Relaxed structures from a DFT study of S substituting for Ni at the coincidence interface of NiAl(110) with O-terminated α-quartz SiO2(0001)

They can include metastable forms and reference structures, such as a clean host or a free molecule. Learned potentials proposed many of the starting structures, and made any amorphous part.

A slab (Al92Ni92O96Si40, net moment 1.6 μB), relaxed in r2SCAN with the first 54 atoms held:
320
Lattice="8.5906 0 0 0 20.2483 0 0 0 36.5" pbc="T T F"
Si 1.721 12.199 15.049
O 2.204 10.683 15.067
Si 1.805 7.101 15.336
Si 5.924 9.851 15.316
Si 1.688 17.089 15.341
Si 6.051 14.707 15.378
Si 6.151 19.43 15.353
Si 1.35 2.234 15.541
Si 5.831 4.633 15.468
O 5.475 0.411 16.125
O 1.165 8.38 16.137
O 6.087 8.532 16.229
O 5.422 11.062 16.289
O 6.557 13.489 16.318
O 2.344 15.921 16.283
O 1.01 3.581 16.354
O 2.326 6.003 16.386
O 5.229 15.69 16.383
O 0.728 17.831 16.438
O 6.41 18.176 16.367
O 6.87 3.853 16.504
Al 2.36 9.73 16.47
O 1.416 0.973 16.603
O 4.889 5.296 16.65
O 1.46 12.817 16.575
Al 8.49 4.444 17.481
Al 3.287 5 17.531
Al 5.874 12.322 17.498
Al 5.809 16.915 17.548
Al 3.006 16.685 17.829
Al 0.069 16.781 17.811
Al 0.117 0.612 17.944
Al 2.833 0.674 17.907
Al 5.644 0.659 17.853
Al 0.334 8.46 17.875
Al 0.188 12.48 17.932
Al 2.891 12.56 17.924
Ni 1.487 14.754 17.912
Al 5.774 8.43 17.958
Ni 4.417 14.513 18.017
Ni 7.367 14.653 18.017
Al 5.869 4.613 18.116
Ni 4.17 10.477 18.078
Ni 1.561 18.764 18.133
Ni 7.201 18.951 18.122
Ni 7.101 2.482 18.219
Ni 1.925 3.15 18.195
Ni 1.363 6.28 18.234
Ni 4.206 18.799 18.171
Ni 4.3 2.659 18.31
Ni 7.466 6.517 18.319
Ni 7.521 10.481 18.267
Ni 2.962 8.428 18.371
Ni 1.549 10.507 18.466
O 3.616 18.624 6.505
O 4.513 12.821 6.594
O 8.094 16.008 6.605
O 0.29 10.149 6.721
O 0.01 0.394 6.843
O 4.612 2.853 6.846
O 8.557 5.29 6.851
O 4.347 7.269 6.87
O 5.25 11.879 7.677
O 0.923 4.361 7.767
O 5.011 16.926 7.783
O 0.909 19.723 7.816
O 5.271 1.829 7.908
O 0.964 9.303 7.918
Si 7.525 16.324 8.049
Si 3.847 18.124 8.016
O 5.217 6.63 8.069
Si 4.048 12.87 8.143
Si 8.334 10.337 8.232
O 6.29 17.476 8.169
Si 8.286 0.37 8.428
Si 4.066 2.819 8.366
Si 8.296 5.199 8.441
Si 3.97 7.626 8.402
O 2.627 12.288 8.578
O 6.915 9.771 8.677
O 6.959 14.954 8.739
O 2.578 17.401 8.697
O 2.62 2.278 8.758
O 7.056 4.422 9.073
O 2.668 7.039 9.105
O 4.364 9.04 9.066
O 0.114 11.643 9.106
O 4.421 14.1 9.108
O 8.551 17.043 9.09
O 4.401 19.227 9.073
O 7.012 19.922 9.055
O 0.128 1.6 9.385
O 4.447 3.979 9.425
O 0.092 6.422 9.423
Si 5.734 9.573 9.749
Si 1.528 12.127 9.747
Si 5.806 14.618 9.794
Si 1.381 17.334 9.763
Si 5.694 19.639 9.929
Si 1.564 2.074 9.953
Si 5.845 4.386 10.131
Si 1.427 6.997 10.131
O 5.404 10.952 10.513
O 1.348 13.516 10.526
O 1.287 18.725 10.61
O 5.351 0.792 10.683
O 1.101 8.476 10.689
O 5.471 15.914 10.689
O 1.326 3.461 10.762
O 5.668 5.837 10.816
O 6.234 8.46 10.813
O 2.007 10.985 10.788
O 6.307 13.432 10.778
O 1.712 16.149 10.814
O 2.146 0.959 10.964
O 6.002 18.516 11.057
O 6.156 3.275 11.269
O 1.823 5.998 11.357
Si 1.654 9.666 11.635
Si 5.829 12.112 11.555
Si 1.588 14.736 11.552
Si 6.063 7.129 11.69
Si 5.789 17.075 11.745
Si 1.777 19.813 11.689
Si 5.725 1.823 11.85
Si 1.515 4.523 11.954
O 3.013 9.156 12.331
O 2.977 14.539 12.373
O 7.461 6.892 12.469
O 7.063 11.633 12.461
O 4.53 12.424 12.474
O 0.285 14.746 12.534
O 3.07 19.314 12.511
O 7.151 16.767 12.576
O 4.382 2.005 12.744
O 0.517 10.005 12.727
O 4.488 17.106 12.729
O 0.581 20.115 12.731
O 6.93 1.279 12.766
O 0.125 4.592 12.815
O 4.872 7.339 12.763
O 2.749 4.111 12.925
Si 3.886 13.627 13.338
Si 3.948 8.473 13.431
Si 8.174 15.881 13.443
Si 8.121 11.024 13.493
Si 3.877 18.368 13.532
Si 8.122 0.66 13.641
Si 8.047 5.869 13.562
Si 3.683 3.057 13.72
O 0.822 16.733 14.042
O 4.851 9.607 14.132
O 5.102 14.36 14.114
O 5.176 19.107 14.118
O 0.358 12.252 14.181
O 0.231 1.899 14.434
O 0.664 6.548 14.374
O 4.873 3.827 14.5
O 2.901 13.115 14.499
O 6.825 5.527 14.576
O 3.069 7.731 14.57
O 7.354 10.218 14.659
O 7.588 19.859 14.745
O 2.797 2.309 14.841
O 7.402 15.331 14.755
O 2.925 17.974 14.786
Ni 7.179 16.691 19.723
Ni 4.483 12.616 19.761
Ni 7.213 12.617 19.823
Ni 4.451 16.681 19.787
Ni 7.221 0.533 19.925
Al 0.121 14.625 19.902
Al 2.966 14.639 19.872
Al 5.85 14.649 19.9
Ni 1.527 16.651 19.858
Ni 1.517 0.441 19.984
Ni 4.358 0.491 19.991
Al 0.157 2.542 19.959
Ni 7.336 4.529 20.025
Ni 4.299 4.558 20.016
Al 5.811 6.53 20.039
Al 2.988 6.613 20.008
Ni 7.271 8.549 19.999
Al 5.837 10.59 19.978
Ni 1.553 12.592 20.013
Al 0.065 18.697 19.989
Al 5.802 18.741 19.996
Al 5.793 2.545 20.13
Ni 1.557 4.577 20.139
Ni 4.518 8.584 20.128
Al 2.917 18.688 20.064
Al 2.916 2.481 20.177
Al 0.155 6.571 20.217
Ni 1.478 8.594 20.245
Al 0.076 10.596 20.235
Al 3.062 10.559 20.166
Al 5.821 12.641 21.942
Ni 1.549 14.637 21.886
Ni 4.413 14.666 21.892
Ni 7.248 14.651 21.914
Al 0.08 16.658 21.917
Al 2.968 16.661 21.934
Al 5.836 16.677 21.922
Al 0.074 0.477 22.001
Al 2.942 0.46 22.044
Al 5.827 0.473 22.015
Ni 7.281 2.503 22.026
Al 0.084 12.642 22.003
Al 3.02 12.637 21.982
Ni 1.479 18.685 22.033
Ni 4.403 18.675 22.005
Ni 7.257 18.692 22.017
Ni 1.479 2.502 22.079
Ni 4.39 2.489 22.101
Al 0.101 4.532 22.113
Al 2.965 4.532 22.122
Al 5.826 4.523 22.072
Ni 4.408 6.542 22.051
Ni 7.229 6.529 22.094
Ni 1.586 6.558 22.138
Al 2.998 8.571 22.13
Al 5.864 8.566 22.104
Ni 1.572 10.608 22.126
Ni 4.454 10.602 22.109
Ni 7.204 10.628 22.105
Al 0.075 8.574 22.154
Al 0.128 14.65 23.94
Al 2.966 14.659 23.944
Al 5.822 14.664 23.942
Ni 1.498 0.496 24.036
Ni 4.405 0.483 24.038
Ni 7.252 0.481 24.047
Ni 1.571 12.613 24.011
Ni 7.227 12.63 24.014
Ni 1.528 16.679 23.992
Ni 4.405 16.697 24.009
Ni 7.254 16.671 24.009
Al 2.939 18.704 24.009
Al 5.838 18.696 24.02
Al 0.082 2.52 24.096
Al 2.945 2.51 24.088
Al 5.842 2.5 24.099
Ni 4.414 4.506 24.136
Ni 1.525 4.552 24.146
Al 2.996 6.55 24.145
Al 5.817 6.546 24.136
Al 0.098 6.557 24.127
Ni 4.418 8.574 24.126
Al 0.097 10.607 24.092
Al 2.984 10.6 24.099
Al 5.839 10.61 24.121
Ni 4.414 12.619 24.061
Al 0.088 18.697 24.057
Ni 7.249 4.54 24.157
Ni 1.534 8.579 24.159
Ni 7.261 8.58 24.15
Ni 4.357 14.675 25.903
Ni 7.312 14.658 25.881
Ni 4.359 18.745 25.937
Al 0.108 0.473 26.05
Al 2.932 0.487 26.027
Al 0.099 12.639 25.977
Ni 1.563 14.665 26.011
Al 0.102 16.673 26.028
Al 5.828 0.441 26.097
Ni 1.522 2.517 26.09
Ni 4.386 2.495 26.108
Ni 7.262 2.504 26.117
Al 2.969 4.527 26.145
Ni 1.566 6.568 26.127
Ni 7.236 6.563 26.132
Al 2.987 8.591 26.133
Al 5.815 8.592 26.137
Ni 1.527 10.603 26.097
Ni 4.403 10.616 26.081
Ni 7.264 10.616 26.107
Al 2.993 12.631 26.1
Al 3.002 16.683 26.057
Al 5.804 16.658 26.123
Ni 1.551 18.681 26.093
Ni 7.253 18.683 26.063
Al 5.817 4.53 26.179
Al 0.102 4.56 26.18
Ni 4.397 6.562 26.199
Al 0.1 8.554 26.184
Al 5.79 12.692 26.158
Ni 5.936 14.616 27.848
Ni 1.446 12.639 27.914
Ni 7.343 12.587 27.944
Ni 1.553 0.463 27.976
Ni 4.313 0.518 27.984
Ni 7.309 0.517 28.002
Al 0.018 14.62 28.046
Ni 1.524 16.712 28.001
Ni 5.663 18.538 28.003
Ni 1.56 4.497 28.064
Ni 0.109 6.483 28.1
Ni 1.575 8.636 28.087
Ni 4.383 8.669 28.07
Ni 7.228 8.664 28.088
Al 2.933 14.6 28.071
Ni 7.332 16.692 28.065
Al 3.076 18.676 28.118
Al 0.038 18.77 28.118
Al 0.124 2.487 28.22
Al 2.95 2.509 28.228
Al 5.811 2.471 28.151
Ni 7.251 4.491 28.151
Ni 4.36 4.588 28.165
Al 5.903 6.655 28.224
Al 0.116 10.643 28.217
Al 2.953 10.682 28.155
Al 5.825 10.666 28.159
Al 2.877 6.591 28.27
Al 4.836 16.515 28.839
Ni 4.599 14.333 29.607
Al 5.807 20.1 29.646
Al 0.094 8.007 29.786
Al 0.179 16.687 29.919
Al 5.823 4.549 29.993

A slab (Al92Ni91O96SSi40, net moment 1.9 μB), relaxed in r2SCAN with the first 54 atoms held:
320
Lattice="8.5906 0 0 0 20.2483 0 0 0 36.5" pbc="T T F"
Si 1.721 12.199 15.049
O 2.204 10.683 15.067
Si 1.805 7.101 15.336
Si 5.924 9.851 15.316
Si 1.688 17.089 15.341
Si 6.051 14.707 15.378
Si 6.151 19.43 15.353
Si 1.35 2.234 15.541
Si 5.831 4.633 15.468
O 5.475 0.411 16.125
O 1.165 8.38 16.137
O 6.087 8.532 16.229
O 5.422 11.062 16.289
O 6.557 13.489 16.318
O 2.344 15.921 16.283
O 1.01 3.581 16.354
O 2.326 6.003 16.386
O 5.229 15.69 16.383
O 0.728 17.831 16.438
O 6.41 18.176 16.367
O 6.87 3.853 16.504
Al 2.36 9.73 16.47
O 1.416 0.973 16.603
O 4.889 5.296 16.65
O 1.46 12.817 16.575
Al 8.49 4.444 17.481
Al 3.287 5 17.531
Al 5.874 12.322 17.498
Al 5.809 16.915 17.548
Al 3.006 16.685 17.829
Al 0.069 16.781 17.811
Al 0.117 0.612 17.944
Al 2.833 0.674 17.907
Al 5.644 0.659 17.853
Al 0.334 8.46 17.875
Al 0.188 12.48 17.932
Al 2.891 12.56 17.924
Ni 1.487 14.754 17.912
Al 5.774 8.43 17.958
Ni 4.417 14.513 18.017
Ni 7.367 14.653 18.017
Al 5.869 4.613 18.116
Ni 4.17 10.477 18.078
Ni 1.561 18.764 18.133
Ni 7.201 18.951 18.122
Ni 7.101 2.482 18.219
Ni 1.925 3.15 18.195
Ni 1.363 6.28 18.234
Ni 4.206 18.799 18.171
Ni 4.3 2.659 18.31
Ni 7.466 6.517 18.319
Ni 7.521 10.481 18.267
Ni 2.962 8.428 18.371
Ni 1.549 10.507 18.466
O 3.621 18.617 6.503
O 4.512 12.82 6.592
O 8.093 16.004 6.605
O 0.291 10.146 6.722
O 0.007 0.393 6.843
O 4.614 2.854 6.846
O 8.556 5.291 6.85
O 4.352 7.267 6.872
O 5.25 11.877 7.674
O 0.922 4.362 7.766
O 5.014 16.923 7.789
O 0.911 19.724 7.815
O 5.273 1.829 7.907
O 0.966 9.302 7.92
Si 7.527 16.322 8.05
Si 3.85 18.122 8.016
O 5.219 6.63 8.073
Si 4.05 12.87 8.142
Si 8.336 10.336 8.233
O 6.293 17.475 8.171
Si 8.287 0.368 8.429
Si 4.067 2.819 8.366
Si 8.296 5.2 8.44
Si 3.972 7.627 8.403
O 2.629 12.287 8.579
O 6.917 9.77 8.679
O 6.963 14.954 8.743
O 2.581 17.402 8.698
O 2.621 2.279 8.757
O 7.057 4.422 9.073
O 2.668 7.041 9.104
O 4.365 9.041 9.066
O 0.115 11.643 9.104
O 4.424 14.098 9.108
O 8.554 17.044 9.089
O 4.404 19.228 9.07
O 7.017 19.918 9.059
O 0.129 1.6 9.385
O 4.447 3.979 9.425
O 0.092 6.423 9.421
Si 5.734 9.574 9.749
Si 1.529 12.128 9.747
Si 5.808 14.618 9.796
Si 1.383 17.335 9.763
Si 5.695 19.638 9.93
Si 1.565 2.074 9.953
Si 5.846 4.386 10.131
Si 1.427 6.998 10.13
O 5.403 10.954 10.512
O 1.347 13.518 10.524
O 1.288 18.725 10.61
O 5.352 0.792 10.682
O 1.102 8.476 10.689
O 5.47 15.913 10.69
O 1.327 3.46 10.762
O 5.669 5.838 10.816
O 6.233 8.461 10.815
O 2.006 10.986 10.79
O 6.307 13.433 10.781
O 1.713 16.149 10.815
O 2.147 0.959 10.963
O 5.999 18.515 11.058
O 6.157 3.275 11.269
O 1.823 5.998 11.356
Si 1.655 9.666 11.635
Si 5.829 12.111 11.556
Si 1.589 14.736 11.551
Si 6.063 7.13 11.69
Si 5.788 17.074 11.747
Si 1.778 19.813 11.689
Si 5.725 1.824 11.849
Si 1.516 4.524 11.953
O 3.015 9.156 12.329
O 2.978 14.536 12.371
O 7.461 6.893 12.469
O 7.065 11.63 12.46
O 4.532 12.421 12.477
O 0.286 14.746 12.534
O 3.07 19.315 12.512
O 7.151 16.767 12.577
O 4.382 2.006 12.743
O 0.518 10.003 12.729
O 4.487 17.105 12.731
O 0.581 20.116 12.73
O 6.929 1.279 12.766
O 0.125 4.592 12.814
O 4.872 7.338 12.764
O 2.749 4.112 12.925
Si 3.886 13.626 13.338
Si 3.948 8.472 13.431
Si 8.174 15.881 13.443
Si 8.122 11.023 13.493
Si 3.876 18.368 13.533
Si 8.122 0.66 13.641
Si 8.047 5.869 13.561
Si 3.683 3.058 13.719
O 0.822 16.733 14.042
O 4.851 9.607 14.132
O 5.101 14.361 14.114
O 5.176 19.108 14.118
O 0.359 12.251 14.18
O 0.23 1.899 14.435
O 0.664 6.548 14.374
O 4.873 3.827 14.499
O 2.901 13.115 14.499
O 6.825 5.526 14.576
O 3.068 7.731 14.569
O 7.354 10.218 14.66
O 7.588 19.859 14.744
O 2.796 2.309 14.84
O 7.402 15.331 14.755
O 2.925 17.975 14.787
Ni 7.177 16.693 19.719
Ni 4.482 12.615 19.768
Ni 7.214 12.614 19.83
Ni 1.525 16.649 19.846
Ni 4.452 16.68 19.781
Ni 7.222 0.531 19.927
Al 0.119 14.62 19.903
Al 2.964 14.635 19.869
Al 5.853 14.645 19.898
Ni 1.516 0.44 19.987
Ni 4.359 0.493 19.992
Al 0.157 2.541 19.962
Ni 7.34 4.529 20.02
Ni 4.299 4.556 20.017
Al 5.81 6.529 20.036
Al 2.99 6.612 20.005
Ni 7.272 8.549 20
Al 5.835 10.588 19.982
Ni 1.552 12.592 20.019
Al 0.064 18.699 19.985
Al 5.8 18.743 19.99
Al 5.796 2.545 20.129
Ni 1.556 4.578 20.137
Ni 4.516 8.58 20.133
Al 2.918 18.69 20.057
Al 2.913 2.48 20.177
Al 0.157 6.573 20.216
Al 0.078 10.595 20.24
Al 3.061 10.558 20.169
Ni 1.481 8.595 20.251
Ni 1.547 14.633 21.885
Ni 7.241 14.642 21.919
Ni 4.417 14.662 21.883
Al 0.067 16.653 21.897
Al 2.977 16.655 21.903
Al 5.837 16.673 21.909
Al 0.078 0.476 22.001
Al 2.944 0.46 22.047
Al 5.824 0.475 22.018
Ni 7.279 2.5 22.035
Ni 4.406 6.539 22.049
Al 0.079 12.636 22.015
Al 3.021 12.633 21.996
Al 5.819 12.635 21.955
Ni 1.486 18.678 22.016
Ni 4.404 18.68 21.996
Ni 7.247 18.697 22.006
Ni 1.485 2.502 22.088
Ni 4.389 2.494 22.09
Al 0.1 4.528 22.111
Al 2.967 4.53 22.12
Al 5.827 4.52 22.069
Ni 7.227 6.523 22.085
Ni 1.589 6.558 22.134
Al 2.996 8.57 22.139
Al 5.865 8.562 22.115
Ni 1.578 10.606 22.139
Ni 4.451 10.595 22.116
Ni 7.198 10.621 22.109
Al 0.072 8.572 22.16
Al 0.103 14.639 23.945
Al 2.975 14.643 23.94
Ni 1.536 16.656 23.904
Ni 1.508 0.495 24.046
Ni 4.403 0.469 24.043
Ni 7.25 0.47 24.043
Ni 1.564 12.606 24.024
Al 5.819 14.658 23.952
Ni 4.406 16.686 23.971
Ni 7.235 16.669 23.995
Al 0.095 18.695 24.019
Al 2.945 18.698 24.005
Al 5.823 18.694 24.027
Al 0.083 2.516 24.101
Al 2.954 2.504 24.093
Al 5.838 2.487 24.1
Ni 1.529 4.54 24.137
Ni 4.42 4.506 24.136
Al 0.093 6.549 24.115
Al 3.007 6.548 24.142
Al 5.813 6.545 24.126
Ni 4.414 8.571 24.137
Al 0.092 10.605 24.09
Al 2.99 10.594 24.124
Al 5.836 10.599 24.127
Ni 4.428 12.612 24.095
Ni 7.213 12.621 24.053
Ni 7.244 4.534 24.157
Ni 1.521 8.576 24.174
Ni 7.274 8.575 24.177
Ni 4.358 14.694 25.945
Ni 7.282 14.672 25.947
Al 0.176 16.663 25.924
Al 2.952 0.482 26.044
Al 0.096 12.641 25.992
Ni 1.551 14.632 25.965
Al 2.914 16.683 25.957
Ni 4.334 18.698 26.004
Ni 7.297 18.667 26.022
Al 5.829 0.418 26.095
Al 0.103 0.485 26.052
Ni 1.534 2.505 26.099
Ni 4.391 2.49 26.119
Ni 7.257 2.499 26.12
Al 2.969 4.532 26.14
Ni 7.218 6.543 26.099
Ni 1.566 6.563 26.072
Al 2.958 8.591 26.149
Al 5.834 8.584 26.148
Ni 1.496 10.595 26.091
Ni 4.445 10.599 26.128
Ni 7.264 10.621 26.105
Al 3.004 12.622 26.091
Al 5.79 16.671 26.083
Ni 1.531 18.721 26.056
Al 5.817 4.514 26.179
Al 0.107 4.551 26.174
Ni 4.42 6.577 26.233
Al 5.78 12.723 26.2
Al 0.057 8.537 26.271
Ni 1.514 12.702 27.902
Ni 4.195 16.608 27.937
Ni 7.458 16.675 27.851
Ni 1.56 0.466 27.98
Ni 4.352 0.478 28.016
Ni 7.291 0.495 28.011
Ni 0.128 6.468 28.038
Ni 7.335 12.597 27.953
Ni 5.873 14.764 27.953
Ni 1.491 16.69 28.029
Ni 5.792 18.547 27.959
Ni 1.566 4.465 28.063
Ni 1.551 8.688 28.123
Ni 4.318 8.688 28.085
Al 5.895 10.623 28.15
Al 2.948 10.719 28.125
Al 0.057 14.602 28.054
Al 3.005 14.599 28.068
Al 0.071 18.776 28.1
Al 0.118 2.472 28.223
Al 2.969 2.487 28.234
Al 5.818 2.457 28.157
Ni 7.264 4.483 28.159
Ni 4.352 4.595 28.159
Al 2.815 6.592 28.237
Al 5.953 6.629 28.199
Al 0.196 10.744 28.208
Al 3.022 18.691 28.161
Al 8.08 8.313 29.17
Al 5.866 16.739 29.57
S 5.884 8.623 29.724
Al 5.846 19.998 29.696
Al 8.586 16.687 29.949
Al 5.813 4.518 29.982

A slab (Al92Ni92O96Si40, net moment 1.9 μB), relaxed in r2SCAN with the first 54 atoms held:
320
Lattice="8.5906 0 0 0 20.2483 0 0 0 36.5" pbc="T T F"
Si 1.721 12.199 15.049
O 2.204 10.683 15.067
Si 1.805 7.101 15.336
Si 5.924 9.851 15.316
Si 1.688 17.089 15.341
Si 6.051 14.707 15.378
Si 6.151 19.43 15.353
Si 1.35 2.234 15.541
Si 5.831 4.633 15.468
O 5.475 0.411 16.125
O 1.165 8.38 16.137
O 6.087 8.532 16.229
O 5.422 11.062 16.289
O 6.557 13.489 16.318
O 2.344 15.921 16.283
O 1.01 3.581 16.354
O 2.326 6.003 16.386
O 5.229 15.69 16.383
O 0.728 17.831 16.438
O 6.41 18.176 16.367
O 6.87 3.853 16.504
Al 2.36 9.73 16.47
O 1.416 0.973 16.603
O 4.889 5.296 16.65
O 1.46 12.817 16.575
Al 8.49 4.444 17.481
Al 3.287 5 17.531
Al 5.874 12.322 17.498
Al 5.809 16.915 17.548
Al 3.006 16.685 17.829
Al 0.069 16.781 17.811
Al 0.117 0.612 17.944
Al 2.833 0.674 17.907
Al 5.644 0.659 17.853
Al 0.334 8.46 17.875
Al 0.188 12.48 17.932
Al 2.891 12.56 17.924
Ni 1.487 14.754 17.912
Al 5.774 8.43 17.958
Ni 4.417 14.513 18.017
Ni 7.367 14.653 18.017
Al 5.869 4.613 18.116
Ni 4.17 10.477 18.078
Ni 1.561 18.764 18.133
Ni 7.201 18.951 18.122
Ni 7.101 2.482 18.219
Ni 1.925 3.15 18.195
Ni 1.363 6.28 18.234
Ni 4.206 18.799 18.171
Ni 4.3 2.659 18.31
Ni 7.466 6.517 18.319
Ni 7.521 10.481 18.267
Ni 2.962 8.428 18.371
Ni 1.549 10.507 18.466
O 3.618 18.62 6.503
O 4.514 12.818 6.594
O 8.093 16.006 6.606
O 0.291 10.148 6.721
O 0.011 0.394 6.844
O 4.612 2.855 6.846
O 8.558 5.292 6.85
O 4.349 7.268 6.871
O 5.251 11.876 7.677
O 0.922 4.362 7.766
O 5.013 16.924 7.787
O 0.913 19.725 7.818
O 5.271 1.829 7.906
O 0.966 9.304 7.918
Si 3.849 18.122 8.015
O 5.218 6.63 8.071
Si 4.05 12.87 8.143
Si 7.527 16.323 8.05
Si 8.336 10.337 8.232
O 6.292 17.475 8.171
Si 8.288 0.368 8.43
Si 4.066 2.82 8.366
Si 8.296 5.201 8.441
Si 3.971 7.627 8.402
O 2.628 12.287 8.579
O 6.917 9.771 8.678
O 6.962 14.954 8.742
O 2.58 17.401 8.697
O 2.62 2.279 8.757
O 7.056 4.423 9.071
O 2.669 7.041 9.105
O 4.365 9.042 9.064
O 0.115 11.643 9.105
O 4.423 14.099 9.108
O 8.554 17.044 9.09
O 4.404 19.228 9.07
O 7.016 19.919 9.057
O 0.128 1.6 9.386
O 4.447 3.979 9.425
O 0.093 6.423 9.422
Si 5.734 9.574 9.748
Si 1.529 12.128 9.747
Si 5.807 14.618 9.796
Si 1.383 17.335 9.763
Si 5.695 19.638 9.929
Si 1.565 2.075 9.953
Si 5.846 4.386 10.13
Si 1.427 6.998 10.13
O 5.404 10.953 10.512
O 1.347 13.519 10.524
O 1.289 18.726 10.609
O 5.352 0.792 10.682
O 1.101 8.477 10.688
O 5.47 15.914 10.69
O 1.327 3.461 10.762
O 5.669 5.837 10.817
O 6.232 8.46 10.813
O 2.007 10.987 10.79
O 6.307 13.433 10.781
O 1.713 16.15 10.816
O 2.147 0.96 10.964
O 6 18.515 11.058
O 6.158 3.274 11.268
O 1.823 5.999 11.357
Si 1.655 9.667 11.636
Si 5.829 12.111 11.556
Si 1.589 14.737 11.551
Si 6.062 7.129 11.69
Si 5.788 17.074 11.747
Si 1.778 19.814 11.689
Si 5.725 1.824 11.849
Si 1.515 4.524 11.953
O 3.014 9.156 12.329
O 2.978 14.536 12.371
O 7.461 6.894 12.469
O 7.065 11.631 12.46
O 4.532 12.421 12.477
O 0.286 14.746 12.535
O 3.07 19.316 12.513
O 7.15 16.767 12.577
O 4.381 2.007 12.742
O 0.518 10.003 12.729
O 4.487 17.106 12.73
O 0.58 20.116 12.729
O 6.928 1.28 12.767
O 0.124 4.593 12.814
O 4.872 7.338 12.763
O 2.748 4.113 12.926
Si 3.886 13.626 13.338
Si 3.948 8.472 13.431
Si 8.174 15.881 13.443
Si 8.122 11.023 13.493
Si 3.876 18.369 13.533
Si 8.121 0.66 13.641
Si 8.047 5.869 13.561
Si 3.683 3.058 13.719
O 0.822 16.733 14.042
O 4.851 9.607 14.132
O 5.101 14.361 14.113
O 5.176 19.108 14.118
O 0.359 12.251 14.18
O 0.23 1.899 14.434
O 0.664 6.548 14.374
O 4.874 3.827 14.499
O 2.901 13.115 14.499
O 6.825 5.527 14.576
O 3.068 7.731 14.569
O 7.354 10.219 14.659
O 7.588 19.859 14.744
O 2.796 2.309 14.84
O 7.402 15.331 14.755
O 2.925 17.975 14.787
Ni 7.176 16.692 19.716
Ni 4.482 12.616 19.766
Ni 7.213 12.614 19.827
Ni 1.524 16.651 19.846
Ni 4.454 16.679 19.777
Ni 7.222 0.531 19.927
Al 0.118 14.621 19.904
Al 2.965 14.636 19.871
Al 5.853 14.646 19.901
Ni 1.516 0.438 19.987
Ni 4.36 0.493 19.993
Al 0.157 2.54 19.963
Ni 7.342 4.529 20.018
Ni 4.297 4.555 20.012
Al 5.809 6.53 20.035
Al 2.988 6.613 20.006
Ni 7.271 8.548 20.003
Al 5.834 10.588 19.982
Ni 1.552 12.593 20.02
Al 0.063 18.699 19.986
Al 5.801 18.743 19.991
Al 5.797 2.544 20.13
Ni 1.556 4.579 20.135
Ni 4.513 8.579 20.138
Al 2.919 18.689 20.058
Al 2.913 2.479 20.176
Al 0.156 6.574 20.216
Al 0.076 10.596 20.24
Al 3.062 10.559 20.171
Ni 1.481 8.596 20.251
Ni 1.548 14.636 21.884
Ni 7.241 14.637 21.927
Ni 4.416 14.657 21.891
Al 0.067 16.653 21.897
Al 2.978 16.655 21.902
Al 5.837 16.672 21.909
Al 0.078 0.477 22.003
Al 2.945 0.459 22.049
Al 5.824 0.477 22.021
Ni 7.281 2.506 22.037
Ni 4.408 6.54 22.049
Al 0.082 12.637 22.016
Al 3.018 12.631 21.997
Al 5.819 12.634 21.954
Ni 1.487 18.677 22.015
Ni 4.405 18.68 21.997
Ni 7.247 18.698 22.008
Ni 1.486 2.499 22.087
Ni 4.388 2.497 22.089
Al 0.104 4.53 22.108
Al 2.965 4.533 22.116
Al 5.827 4.522 22.063
Ni 7.226 6.524 22.086
Ni 1.587 6.56 22.134
Al 2.997 8.571 22.145
Al 5.866 8.563 22.117
Ni 1.574 10.606 22.138
Ni 4.454 10.594 22.119
Ni 7.197 10.623 22.107
Al 0.067 8.574 22.161
Al 0.107 14.64 23.948
Al 2.974 14.645 23.943
Ni 1.538 16.659 23.905
Ni 7.252 0.475 24.05
Ni 1.568 12.603 24.032
Ni 7.216 12.629 24.047
Al 5.819 14.658 23.957
Ni 4.406 16.687 23.97
Ni 7.236 16.67 23.995
Al 0.096 18.697 24.019
Al 2.947 18.7 24.005
Al 5.823 18.696 24.028
Ni 1.51 0.495 24.051
Ni 4.404 0.477 24.053
Al 0.088 2.516 24.1
Al 2.954 2.504 24.091
Al 5.839 2.49 24.094
Ni 1.532 4.544 24.139
Ni 4.418 4.506 24.122
Ni 7.249 4.531 24.147
Al 0.094 6.549 24.119
Al 5.815 6.543 24.132
Al 3.005 6.551 24.137
Ni 4.434 8.572 24.146
Al 0.09 10.606 24.094
Al 2.989 10.594 24.118
Al 5.837 10.606 24.132
Ni 4.423 12.617 24.093
Ni 1.502 8.577 24.165
Ni 7.265 8.575 24.19
Ni 4.36 14.69 25.95
Ni 7.282 14.674 25.946
Al 0.178 16.662 25.924
Al 0.097 12.643 25.994
Ni 1.554 14.629 25.97
Al 2.916 16.682 25.959
Ni 4.334 18.699 26.004
Ni 7.301 18.666 26.02
Al 5.833 0.415 26.1
Al 0.103 0.487 26.057
Al 2.953 0.482 26.052
Ni 1.536 2.506 26.1
Ni 4.399 2.483 26.11
Ni 7.254 2.495 26.109
Al 2.979 4.527 26.131
Ni 7.22 6.528 26.106
Ni 1.572 6.557 26.083
Al 2.938 8.59 26.098
Ni 1.506 10.6 26.097
Ni 4.43 10.598 26.122
Ni 7.261 10.634 26.102
Al 3.01 12.619 26.104
Al 5.789 16.672 26.082
Ni 1.532 18.721 26.057
Al 0.109 4.547 26.174
Al 5.813 4.522 26.169
Ni 4.415 6.579 26.226
Al 5.843 8.589 26.191
Al 5.779 12.708 26.211
Al 0.055 8.536 26.271
Ni 7.458 16.676 27.85
Ni 7.35 12.603 27.944
Ni 1.516 12.691 27.913
Ni 4.197 16.609 27.94
Ni 1.555 0.472 27.984
Ni 4.365 0.484 28.024
Ni 7.289 0.509 28.021
Ni 0.164 6.461 28.043
Ni 4.231 8.659 28.035
Ni 5.878 14.767 27.952
Ni 1.492 16.694 28.029
Ni 5.794 18.55 27.954
Ni 1.591 4.465 28.056
Ni 7.245 4.507 28.131
Ni 4.361 4.578 28.142
Ni 1.56 8.676 28.102
Al 0.064 14.604 28.054
Al 3.003 14.6 28.074
Al 0.067 18.781 28.101
Al 0.115 2.49 28.217
Al 2.974 2.484 28.23
Al 5.823 2.479 28.166
Al 5.96 6.717 28.227
Al 5.918 10.559 28.183
Al 0.182 10.728 28.21
Al 2.957 10.709 28.162
Al 3.025 18.697 28.16
Al 2.843 6.59 28.264
Al 8.069 8.308 29.207
Al 5.869 16.752 29.574
Ni 5.89 8.675 29.654
Al 5.854 19.982 29.703
Al 8.588 16.69 29.948
Al 5.823 4.64 29.976
